Relaxed point defects in LaAl3O6 (C2/c)

Each is one defect in a periodic cell, named by the atoms that it adds and removes. Nearby atoms may have rearranged, and its site needn't be the most stable one. Unless it was free, the lattice is the bulk crystal's, which may come from another functional.

One interstitial Co atom (Al24CoLa8O48, charge +4, atomic moments summing to 0.9 μB), loosely relaxed in r2SCAN:
81
Lattice="-10.7852 0 0.0191 -3.0136 8.8872 5.4528 3.0136 8.8872 -5.4528" pbc="T T T"
O -4.245 8.283 -5.016
O -6.998 8.255 -4.475
Al -0.811 8.345 -4.46
La -8.492 10.816 -4.113
Al -8.396 7.412 -4.046
O 0.702 7.874 -3.589
Al -5.447 8.402 -3.636
O -2.01 8.377 -3.143
O -7.136 12.699 -3.085
O -8.463 6.11 -2.885
O -4.939 6.943 -2.862
O 0.421 11.444 -2.894
O -0.525 5.04 -2.567
O -2.84 10.933 -2.507
O -5.909 9.511 -2.333
O -0.444 14.005 -2.267
Al -7.604 4.894 -1.855
O -8.68 9.544 -1.871
O -3.216 5.175 -1.774
Al -7.584 13.857 -1.775
O -3.211 14.018 -1.81
Al -2.257 9.481 -1.731
La -4.846 11.691 -1.476
Al -4.621 6.16 -1.365
Al 0.705 10.569 -1.445
La -4.631 2.861 -1.343
Al -4.522 15.034 -1.294
O -6.047 5.178 -1.078
La -9.738 7.303 -1.098
Al -1.641 5.04 -1.009
Al -7.131 9.397 -0.992
O -0.646 9.531 -1
Al -1.677 13.926 -1.01
O -5.989 14.119 -1.039
O -8.666 5.17 -0.388
O -3.409 9.505 -0.348
O -8.626 13.977 -0.282
O -0.919 6.415 -0.236
O -6.62 10.802 -0.154
O -6.361 1.938 -0.036
O -9.753 2.671 -0.017
O -9.751 11.394 0.047
O -1.267 15.404 -0.025
O -4.362 6.96 0.129
O -7.6 8.225 0.296
O -1.996 3.943 0.373
O -4.059 15.532 0.377
O -2.18 13.164 0.572
Al -9.057 3.978 0.892
O -4.828 12.429 0.921
Al -9.093 12.748 0.931
O -4.732 3.863 1.007
Al -3.724 8.347 0.98
O -10.134 8.125 1.148
La -6.214 6.106 1.308
Al -0.78 7.125 1.326
La -6.313 14.764 1.302
Al -6.078 2.82 1.421
Al -6.224 11.479 1.361
Co -2.477 14.866 1.378
La -11.268 10.372 1.544
O -7.512 3.793 1.687
O -2.127 8.156 1.72
Al -3.162 4.019 1.783
Al -3.332 12.518 1.787
O -7.539 12.575 1.761
Al -8.542 8.417 1.875
O -4.78 8.196 2.432
O -10.218 12.586 2.357
O -2.515 11.192 2.501
O -11.356 6.268 2.813
O -7.763 7.192 2.817
O -5.919 10.706 2.862
O -9.062 9.664 3.041
Al -5.255 9.334 3.717
O -11.662 9.488 3.871
La -2.296 7.246 4.002
Al -2.281 10.523 4.077
O -3.703 9.616 4.548
Al -10.034 9.471 4.562
O -6.418 9.355 5.104
